Relaxed crystal structures

CdSiP2 (Pmc21), relaxed in r2SCAN:
{"group": "Pmc2_1", "cell": {"a": 3.753, "b": 7.026, "c": 6.464}, "sites": [["Cd", "2a", 0, 0.3291, 0], ["Si", "2b", 0.5, 0.8498, -0.0096], ["P", "2a", 0, 0.3174, 0.3939], ["P", "2b", 0.5, 0.8653, 0.3396]]}

Mg4SiP4 (P-43m), relaxed in r2SCAN:
{"group": "P-43m", "cell": {"a": 5.738}, "sites": [["Si", "1a", 0, 0, 0], ["Mg", "3c", 0, 0.5, 0.5], ["Mg", "1b", 0.5, 0.5, 0.5], ["P", "4e", 0.2369, 0.2369, 0.2369]]}
